Relaxed structures from a DFT study of the asymmetric 61.9° grain boundary (1 -5 5)/(-7 -1 1) (Σ17) in CsCl-type NiAl

They can include metastable forms and reference structures, such as a clean host or a free molecule. Learned potentials proposed many of the starting structures, and made any amorphous part.

A form of the boundary (166 Al and 166 Ni atoms), relaxed in r2SCAN:
332
Lattice="8.0999 0 0.0002 2.025 14.4613 -0.0056 -4.0422 -5.566 33.9229" pbc="T T T"
Al 0 0 0
Al 4.05 0 0
Ni 2.025 1.417 0.174
Ni 6.074 1.409 0.173
Al 8.103 2.85 0.38
Al 4.047 2.851 0.38
Ni 2.022 4.279 0.603
Ni 6.078 4.277 0.62
Al 4.048 5.691 0.812
Al 8.102 5.697 0.825
Ni 2.019 7.104 1.005
Ni 6.081 7.122 1.024
Al 4.046 8.471 1.162
Al 8.104 8.488 1.219
Ni 2.022 9.869 1.404
Ni 6.079 9.868 1.406
Al 4.05 11.315 1.589
Al 8.101 11.316 1.609
Ni 2.035 12.755 1.829
Ni 6.066 12.752 1.828
Al 2.027 -0.255 2.01
Al 6.075 -0.292 2.009
Ni -0.008 1.139 2.196
Ni 4.059 1.142 2.197
Al 6.076 2.554 2.342
Al 2.026 2.56 2.357
Ni 4.055 4.005 2.601
Ni 8.098 3.999 2.602
Al 2.023 5.43 2.808
Al 6.08 5.46 2.791
Ni 4.047 6.825 3.044
Ni 8.105 6.837 3.101
Al 2.022 8.198 3.315
Al 6.08 8.206 3.318
Ni 4.048 9.531 3.3
Ni 8.102 9.578 3.432
Al 2.018 10.983 3.563
Al 6.085 10.984 3.561
Ni 8.102 12.441 3.829
Ni 4.052 12.5 3.76
Al 0 -0.526 4.024
Al 4.055 -0.528 4.026
Ni 2.03 0.944 4.244
Ni 6.077 0.906 4.171
Al 0.013 2.336 4.38
Al 4.044 2.339 4.382
Ni 6.078 3.755 4.427
Ni 2.028 3.711 4.495
Al 4.056 5.048 4.829
Al 8.1 5.039 4.843
Ni 2.023 6.44 5.129
Ni 6.083 6.463 5.126
Al 4.049 7.875 5.328
Al 8.108 7.91 5.384
Al 4.054 10.664 5.358
Ni 6.097 9.34 5.646
Al 8.103 10.775 5.633
Ni 2.082 12.106 5.62
Ni 6.023 12.099 5.622
Ni 2.014 9.347 5.66
Al 6.078 -0.873 6.01
Al 2.029 -0.731 6.011
Ni -0.034 0.788 6.148
Ni 4.095 0.793 6.152
Al 6.083 2.23 6.221
Al 2.028 2.041 6.462
Al 2.031 4.666 6.872
Al 6.075 4.723 6.901
Ni 4.044 5.969 6.977
Ni 8.109 5.979 6.99
Ni 4.05 11.781 7.331
Al 1.996 7.488 7.394
Al 6.111 7.499 7.392
Ni 8.104 9.241 7.526
Ni 0.003 -1.074 7.625
Ni 4.052 -1.077 7.622
Ni 0.023 3.221 7.566
Ni 4.04 3.21 7.564
Ni 6.077 0.673 7.849
Al 4.048 9.388 7.773
Al 1.778 11.001 7.86
Al 6.323 10.998 7.86
Al 6.077 -1.418 8.766
Al 2.029 -0.943 8.829
Al 0.111 1.001 8.813
Al 3.947 0.996 8.818
Ni 4.054 7.333 8.941
Ni 8.102 7.287 8.978
Al 6.079 2.85 9.145
Al 2.031 2.972 9.178
Ni 2.003 9.07 9.279
Ni 6.099 9.068 9.28
Al -0.017 4.913 9.407
Al 4.073 4.924 9.391
Ni 8.1 10.879 9.626
Ni 4.053 11.093 9.659
Ni 0.009 -1.419 10.094
Ni 4.048 -1.424 10.095
Al 2.035 6.801 10.144
Al 6.071 6.794 10.148
Ni 6.08 0.582 10.355
Ni 2.028 0.783 10.414
Ni 0.019 2.686 10.612
Ni 4.038 2.693 10.612
Al 8.102 8.801 10.701
Al 4.052 8.876 10.657
Ni 6.078 4.521 11.034
Al 2.028 10.807 10.999
Al 6.076 10.801 11.004
Ni 2.029 4.577 11.072
Al 6.078 -1.694 11.419
Al 2.029 -1.625 11.437
Ni 0.005 6.47 11.503
Ni 4.052 6.502 11.496
Al 0 0.383 11.729
Al 4.058 0.383 11.728
Ni 2.035 8.544 12.018
Ni 6.07 8.522 12.013
Al 6.078 2.32 12.073
Al 2.029 2.382 12.146
Ni 8.103 10.52 12.417
Ni 4.049 10.558 12.399
Al -0.003 4.272 12.489
Al 4.06 4.286 12.485
Ni 0.003 -1.915 12.767
Ni 4.055 -1.919 12.768
Al 6.076 6.236 12.916
Al 2.031 6.258 12.925
Ni 2.029 0.122 13.144
Ni 6.08 0.087 13.123
Al 0.002 8.225 13.373
Al 4.054 8.239 13.364
Ni -0.007 2.05 13.547
Ni 4.062 2.054 13.544
Al 2.031 10.265 13.782
Al 6.074 10.256 13.779
Ni 2.03 4.022 13.926
Ni 6.076 3.987 13.902
Al 2.029 -2.183 14.179
Al 6.078 -2.194 14.178
Ni 0.002 5.966 14.3
Ni 4.055 5.971 14.307
Al 0.001 -0.207 14.564
Al 4.057 -0.207 14.562
Ni 2.032 7.977 14.735
Ni 6.075 7.963 14.732
Al 2.029 1.768 14.967
Al 6.078 1.753 14.961
Ni 0.004 9.972 15.143
Ni 4.053 9.978 15.146
Al 0 3.731 15.352
Al 4.057 3.731 15.352
Ni 0.004 -2.485 15.554
Ni 4.053 -2.491 15.55
Al 2.029 5.71 15.74
Al 6.079 5.698 15.733
Ni 2.029 -0.495 15.963
Ni 6.08 -0.506 15.974
Al 0.004 7.686 16.139
Al 4.055 7.686 16.14
Ni 0.002 1.479 16.391
Ni 4.056 1.473 16.39
Al 2.03 9.684 16.555
Al 6.077 9.679 16.551
Ni 2.027 3.458 16.761
Ni 6.08 3.452 16.766
Al 0.004 11.672 16.955
Al 4.054 11.672 16.955
Ni 0.003 5.43 17.155
Ni 4.056 5.424 17.16
Al 0.006 -0.797 17.37
Al 4.053 -0.802 17.366
Ni 2.028 7.409 17.531
Ni 6.081 7.403 17.53
Al 2.029 1.196 17.781
Al 6.08 1.196 17.782
Ni 0.004 9.388 17.946
Ni 4.055 9.377 17.958
Al 0.005 3.184 18.188
Al 4.054 3.172 18.18
Ni 2.03 11.373 18.371
Ni 6.079 11.367 18.367
Al 2.026 5.151 18.568
Al 6.083 5.151 18.569
Ni 2.031 -1.096 18.775
Ni 6.08 -1.09 18.778
Al 0.006 7.129 18.96
Al 4.054 7.114 18.953
Ni 0.008 0.919 19.189
Ni 4.051 0.905 19.186
Al 2.027 9.089 19.359
Al 6.082 9.089 19.357
Ni 2.028 2.911 19.613
Ni 6.081 2.916 19.62
Al 0.005 11.077 19.742
Al 4.054 11.066 19.742
Ni 0.007 4.895 20.018
Ni 4.053 4.86 19.995
Al 0.009 -1.374 20.142
Al 4.053 -1.383 20.138
Ni 2.021 6.828 20.377
Ni 6.09 6.832 20.374
Al 6.082 0.657 20.548
Al 2.029 0.643 20.557
Ni 0.003 8.795 20.798
Ni 4.054 8.76 20.777
Al 0.008 2.646 21.005
Al 4.052 2.624 20.996
Ni 2.029 10.801 21.153
Ni 6.081 10.797 21.154
Al 2.024 4.596 21.436
Al 6.087 4.61 21.432
Ni 2.034 -1.676 21.522
Ni -2.02 -1.637 21.504
Al 4.054 6.501 21.775
Al 0.006 6.562 21.848
Ni 4.048 0.338 21.903
Ni 0.013 0.36 21.908
Al 2.025 8.499 22.193
Al 6.083 8.499 22.192
Ni 2.031 2.38 22.425
Ni 6.079 2.412 22.418
Al 4.055 10.507 22.484
Al 0.006 10.577 22.501
Ni 4.054 4.305 22.849
Al 0.008 -1.919 22.917
Al 4.056 -1.925 22.922
Ni 0.005 4.361 22.886
Al -2.019 0.081 23.22
Al 2.032 0.006 23.263
Ni 2.045 6.189 23.309
Ni 6.064 6.196 23.309
Ni 4.056 8.099 23.507
Ni 0.003 8.3 23.566
Al 0.013 2.088 23.772
Al 4.048 2.081 23.777
Ni 2.035 10.306 23.826
Ni 6.074 10.301 23.826
Ni 2.03 -2.211 24.262
Ni -2.017 -1.997 24.295
Al 2.011 3.958 24.53
Al 6.1 3.969 24.514
Ni -0.016 -0.186 24.641
Ni 4.081 -0.188 24.642
Al 4.053 5.91 24.743
Al 0.005 6.032 24.776
Ni -2.018 1.595 24.942
Ni 2.03 1.549 24.979
Al 2.136 7.886 25.103
Al 5.973 7.882 25.108
Al 4.055 9.825 25.092
Al 0.006 10.3 25.155
Al -0.24 -2.116 26.061
Al 4.305 -2.119 26.06
Al 2.035 -0.506 26.148
Ni 0.006 8.209 26.072
Ni 2.031 9.959 26.298
Ni 6.08 9.956 26.296
Ni -2.021 -0.358 26.395
Ni 2.043 5.672 26.357
Ni 6.06 5.661 26.355
Al -0.028 1.383 26.529
Al 4.088 1.394 26.527
Ni 2.034 -2.899 26.59
Ni -2.026 2.903 26.931
Ni 2.04 2.913 26.944
Al 0.008 4.159 27.02
Al 4.052 4.216 27.049
Al 4.055 6.841 27.459
Al 0 6.652 27.7
Ni 1.988 8.089 27.769
Ni 6.118 8.094 27.773
Al 4.054 9.613 27.91
Al 0.006 9.755 27.911
Ni 0.061 -3.217 28.299
Ni 4.002 -3.224 28.301
Al -2.02 -1.893 28.288
Ni -0.013 -0.458 28.275
Ni 4.069 -0.465 28.261
Al -2.025 0.972 28.537
Al 2.03 -1.782 28.563
Al 2.035 1.007 28.593
Ni 0 2.419 28.795
Ni 4.061 2.442 28.792
Al -2.017 3.843 29.078
Al 2.028 3.834 29.091
Ni 4.056 5.171 29.426
Ni 0.005 5.127 29.493
Al 2.039 6.543 29.539
Al 6.071 6.546 29.541
Ni 4.054 7.938 29.677
Ni 0.006 7.976 29.75
Al 2.028 9.41 29.895
Al 6.083 9.408 29.896
Ni -2.018 -3.559 30.092
Ni 2.031 -3.618 30.16
Al -0.001 -2.102 30.359
Al 4.065 -2.101 30.358
Ni -2.019 -0.696 30.489
Ni 2.036 -0.649 30.621
Al 0.004 0.676 30.603
Al 4.061 0.684 30.606
Ni -2.021 2.045 30.82
Ni 2.036 2.057 30.877
Al 0.004 3.422 31.13
Al 4.06 3.452 31.113
Ni -2.014 4.883 31.319
Ni 2.028 4.877 31.32
Al 0.007 6.328 31.579
Al 4.057 6.322 31.564
Ni 2.024 7.74 31.723
Ni 6.092 7.743 31.725
Al 4.057 9.137 31.91
Al 0.009 9.174 31.911
Ni 0.017 -3.87 32.093
Ni 4.049 -3.873 32.092
Al -2.018 -2.434 32.311
Al 2.033 -2.433 32.332
Ni 0.004 -0.986 32.515
Ni 4.061 -0.987 32.516
Al -2.021 0.394 32.701
Al 2.037 0.411 32.759
Ni 0.003 1.761 32.897
Ni 4.064 1.778 32.916
Al -2.019 3.185 33.096
Al 2.035 3.191 33.109
Ni 0.005 4.605 33.3
Ni 4.061 4.603 33.318
Al -2.02 6.032 33.541
Al 2.036 6.031 33.541
Ni 0.009 7.473 33.748
Ni 4.058 7.465 33.747

A form of the boundary (166 Al and 166 Ni atoms), relaxed in r2SCAN:
332
Lattice="8.0999 0 0 2.025 14.4613 -0.0068 -4.0352 -5.577 33.9655" pbc="T T T"
Al 0 0 0
Al 4.05 0 0
Ni 2.026 1.419 0.114
Ni 6.073 1.405 0.235
Al 8.1 2.849 0.384
Al 4.05 2.853 0.377
Ni 2.023 4.292 0.56
Ni 6.078 4.267 0.662
Al 4.052 5.696 0.802
Al 8.099 5.695 0.842
Ni 2.023 7.113 0.971
Ni 6.083 7.116 1.066
Al 4.048 8.472 1.127
Al 8.106 8.479 1.243
Ni 2.024 9.867 1.394
Ni 6.081 9.863 1.415
Al 4.051 11.324 1.56
Al 8.101 11.309 1.635
Ni 2.022 12.755 1.831
Ni 6.079 12.752 1.833
Al 2.026 -0.272 1.953
Al 6.075 -0.282 2.066
Ni 0 1.132 2.197
Ni 4.049 1.136 2.194
Al 2.025 2.563 2.303
Al 6.076 2.55 2.394
Ni 4.05 4.009 2.595
Ni 8.101 4.003 2.609
Al 6.077 5.432 2.839
Al 2.024 5.473 2.767
Ni 4.058 6.839 3.022
Ni 8.091 6.84 3.134
Ni 4.048 9.538 3.245
Al 2.023 8.206 3.316
Al 6.077 8.208 3.359
Ni 8.101 9.57 3.449
Al 2.016 10.979 3.558
Al 6.086 10.98 3.567
Ni 4.052 12.502 3.73
Ni 8.101 12.436 3.87
Al -0.009 -0.535 4.039
Al 4.062 -0.533 4.037
Ni 2.027 0.903 4.109
Ni 6.076 0.92 4.299
Al -0.012 2.33 4.369
Al 4.064 2.335 4.366
Ni 2.028 3.761 4.386
Ni 6.074 3.713 4.528
Al 4.042 5.055 4.821
Al 8.11 5.033 4.854
Ni 2.016 6.471 5.128
Ni 6.085 6.43 5.165
Al 4.054 7.87 5.318
Al 4.049 10.648 5.31
Al 8.093 7.915 5.422
Ni 2.077 12.083 5.625
Ni 6.027 12.091 5.627
Ni 2.014 9.339 5.692
Ni 6.08 9.352 5.738
Al 8.101 10.764 5.65
Al 2.028 -0.752 5.981
Al 6.079 -0.837 6.079
Ni 4.036 0.798 6.15
Al 2.027 2.238 6.145
Ni 0.024 0.797 6.153
Al 6.08 2.039 6.48
Al 6.068 4.646 6.907
Al 2.038 4.711 6.9
Ni 8.095 5.947 7.011
Ni 4.061 5.965 6.979
Ni 4.058 11.709 7.291
Al 1.986 7.481 7.409
Al 6.119 7.464 7.421
Ni 0.071 -1.075 7.62
Ni 3.99 -1.071 7.621
Ni 0.015 3.168 7.611
Ni 4.043 3.155 7.62
Ni 8.107 9.281 7.576
Al 4.059 9.353 7.75
Ni 2.033 0.856 7.872
Al 1.771 11.04 7.907
Al 6.344 11.046 7.912
Al 6.082 -1.168 8.723
Al -0.125 0.945 8.847
Al 2.03 -1.16 8.937
Al 4.189 0.943 8.852
Ni 4.052 7.316 8.956
Ni 8.106 7.296 8.987
Al 2.03 2.902 9.192
Al 6.081 2.926 9.205
Ni 2.016 9.072 9.285
Ni 6.095 9.074 9.283
Al 0.008 4.912 9.422
Al 4.05 4.913 9.404
Ni 4.054 11.002 9.662
Ni 8.107 11.002 9.656
Ni -0.041 -1.445 10.109
Ni 4.103 -1.444 10.108
Al 2.033 6.798 10.164
Al 6.076 6.799 10.162
Ni 2.031 0.701 10.424
Ni 6.083 0.666 10.409
Ni -0.006 2.676 10.633
Ni 4.067 2.674 10.633
Al 4.057 8.838 10.687
Al 8.105 8.849 10.682
Al 2.032 10.792 11.025
Al 6.078 10.794 11.023
Ni 2.03 4.541 11.067
Ni 6.08 4.555 11.08
Al 6.081 -1.67 11.444
Al 2.031 -1.663 11.471
Ni 0.005 6.492 11.52
Ni 4.056 6.477 11.508
Al 0.01 0.37 11.755
Al 4.054 0.371 11.753
Ni 2.027 8.524 12.03
Ni 6.086 8.529 12.032
Al 2.03 2.35 12.137
Al 6.081 2.343 12.132
Ni 4.056 10.53 12.422
Ni 8.104 10.531 12.438
Al 0.007 4.275 12.504
Al 4.055 4.272 12.506
Ni 0 -1.927 12.792
Ni 4.063 -1.927 12.791
Al 2.033 6.24 12.938
Al 6.079 6.244 12.94
Ni 2.033 0.102 13.161
Ni 6.082 0.093 13.16
Al 0.007 8.226 13.386
Al 4.056 8.225 13.381
Ni 0.002 2.047 13.568
Ni 4.06 2.046 13.568
Al 2.033 10.251 13.801
Al 6.078 10.252 13.802
Ni 2.031 4.002 13.935
Ni 6.081 3.997 13.933
Al 2.032 -2.198 14.2
Al 6.081 -2.198 14.204
Ni 0.007 5.964 14.321
Ni 4.056 5.963 14.325
Al 0.007 -0.213 14.586
Al 4.057 -0.214 14.586
Ni 2.033 7.963 14.752
Ni 6.081 7.961 14.753
Al 2.031 1.757 14.985
Al 6.081 1.754 14.987
Ni 0.007 9.966 15.166
Ni 4.056 9.966 15.168
Al 0.006 3.726 15.372
Al 4.057 3.725 15.373
Ni 0.008 -2.496 15.574
Ni 4.055 -2.497 15.575
Al 2.032 5.697 15.756
Al 6.083 5.696 15.756
Ni 2.032 -0.507 15.992
Ni 6.082 -0.507 15.992
Al 0.007 7.678 16.159
Al 4.058 7.678 16.159
Ni 0.007 1.472 16.412
Ni 4.056 1.471 16.414
Al 2.032 9.674 16.573
Al 6.082 9.673 16.573
Ni 2.032 3.449 16.784
Ni 6.082 3.449 16.785
Al 0.007 11.665 16.975
Al 4.057 11.665 16.975
Ni 0.007 5.419 17.178
Ni 4.058 5.419 17.179
Al 0.007 -0.804 17.39
Al 4.058 -0.805 17.39
Ni 2.033 7.398 17.549
Ni 6.083 7.396 17.551
Al 2.032 1.191 17.804
Al 6.082 1.191 17.804
Ni 0.007 9.376 17.971
Ni 4.058 9.375 17.971
Al 0.007 3.172 18.207
Al 4.058 3.171 18.207
Ni 2.034 11.365 18.387
Ni 6.082 11.364 18.388
Al 2.033 5.143 18.59
Al 6.084 5.142 18.591
Ni 2.033 -1.097 18.795
Ni 6.083 -1.097 18.797
Al 0.008 7.114 18.975
Al 4.058 7.112 18.978
Ni 0.009 0.907 19.21
Ni 4.056 0.905 19.211
Al 2.033 9.083 19.376
Al 6.082 9.082 19.377
Ni 2.033 2.906 19.638
Ni 6.083 2.904 19.642
Al 0.008 11.066 19.759
Al 4.058 11.066 19.762
Ni 0.009 4.871 20.03
Ni 4.059 4.866 20.028
Al 0.011 -1.383 20.16
Al 4.056 -1.383 20.162
Ni 2.03 6.823 20.395
Ni 6.088 6.821 20.395
Al 2.033 0.643 20.582
Al 6.083 0.642 20.577
Ni 0.008 8.775 20.803
Ni 4.056 8.766 20.802
Al 0.01 2.625 21.023
Al 4.057 2.628 21.025
Ni 2.026 10.795 21.171
Ni 6.09 10.796 21.17
Ni -2.014 -1.662 21.524
Ni 2.034 -1.662 21.541
Al 2.035 4.596 21.457
Al 6.083 4.593 21.459
Al 0.008 6.525 21.831
Al 4.059 6.519 21.826
Ni 0.004 0.339 21.931
Ni 4.063 0.345 21.933
Al 2.036 8.498 22.209
Al 6.079 8.499 22.208
Ni 6.084 2.376 22.443
Ni 2.033 2.391 22.455
Al 0.008 10.538 22.519
Al 4.059 10.532 22.491
Al 0.011 -1.925 22.94
Al 4.057 -1.924 22.938
Ni 0.009 4.313 22.882
Ni 4.059 4.327 22.896
Al -2.016 0.02 23.281
Al 2.033 0.031 23.276
Ni 2.022 6.194 23.33
Ni 6.095 6.193 23.33
Ni 4.059 8.168 23.539
Ni 0.006 8.203 23.554
Al 0.014 2.069 23.801
Al 4.056 2.07 23.799
Ni 1.987 10.312 23.855
Ni 6.13 10.313 23.854
Ni -2.017 -2.134 24.307
Ni 2.035 -2.134 24.301
Al 6.082 3.957 24.541
Al 2.039 3.956 24.559
Ni -0.005 -0.205 24.679
Ni 4.073 -0.204 24.677
Al 0.009 5.943 24.758
Al 4.059 5.966 24.771
Ni -2.017 1.572 24.976
Ni 2.037 1.552 25.007
Al 4.06 10.028 25.026
Al 1.901 7.926 25.111
Al 6.215 7.923 25.116
Al 0.008 10.037 25.239
Al -0.254 -2.178 26.05
Al 4.319 -2.172 26.056
Ni 4.056 8.012 26.091
Al 2.03 -0.485 26.213
Ni 2.047 5.714 26.343
Ni 2.099 9.939 26.342
Ni 6.018 9.944 26.343
Ni -2.017 -0.412 26.387
Ni 6.074 5.7 26.351
Al -0.029 1.404 26.542
Al 4.104 1.387 26.554
Ni 2.031 -2.84 26.671
Ni -2.005 2.921 26.951
Ni 2.029 2.903 26.983
Al 0.021 4.223 27.056
Al 4.051 4.158 27.062
Al 0.01 6.829 27.483
Al 4.062 6.63 27.818
Ni 2.054 8.07 27.813
Ni 6.065 8.071 27.809
Al 0.01 9.705 27.884
Al 4.062 9.621 27.982
Ni 0.01 -0.484 28.225
Ni 0.063 -3.223 28.336
Ni 4.013 -3.214 28.337
Al -2.012 -1.896 28.312
Ni 4.075 -0.471 28.271
Al -2.003 0.953 28.54
Al 2.035 0.999 28.645
Al 2.04 -1.779 28.653
Ni 0.005 2.438 28.798
Ni 4.074 2.397 28.835
Al -2.021 3.835 29.109
Al 2.048 3.813 29.141
Ni 0.016 5.156 29.434
Ni 4.062 5.108 29.577
Al 2.025 6.533 29.597
Al 6.102 6.539 29.594
Ni 0.014 7.948 29.664
Ni 4.062 7.965 29.853
Al 2.027 9.401 29.926
Al 6.098 9.403 29.924
Ni -2.012 -3.568 30.093
Ni 2.038 -3.633 30.233
Al 0.003 -2.112 30.395
Al 4.073 -2.11 30.404
Ni -2.011 -0.702 30.513
Al 0.013 0.66 30.604
Al 4.067 0.663 30.647
Ni 2.042 -0.67 30.718
Ni -2.001 2.028 30.829
Ni 2.032 2.029 30.941
Al 0.012 3.436 31.124
Al 4.066 3.395 31.196
Ni -2.012 4.865 31.354
Ni 2.04 4.859 31.368
Al 0.014 6.318 31.569
Al 4.065 6.306 31.66
Ni 2.041 7.732 31.769
Ni 6.09 7.736 31.766
Al 0.015 9.15 31.897
Al 4.064 9.141 32.01
Ni 0.011 -3.884 32.13
Ni 4.068 -3.887 32.131
Al -2.012 -2.441 32.328
Al 2.039 -2.456 32.403
Ni 0.009 -0.995 32.548
Ni 4.065 -0.999 32.569
Al -2.016 0.389 32.72
Al 2.042 0.396 32.836
Ni 0.007 1.752 32.897
Ni 4.066 1.755 32.992
Al -2.009 3.173 33.121
Al 2.038 3.172 33.161
Ni 0.012 4.601 33.301
Ni 4.066 4.577 33.403
Al -2.01 6.019 33.579
Al 2.04 6.015 33.586
Ni 0.016 7.463 33.728
Ni 4.064 7.45 33.849
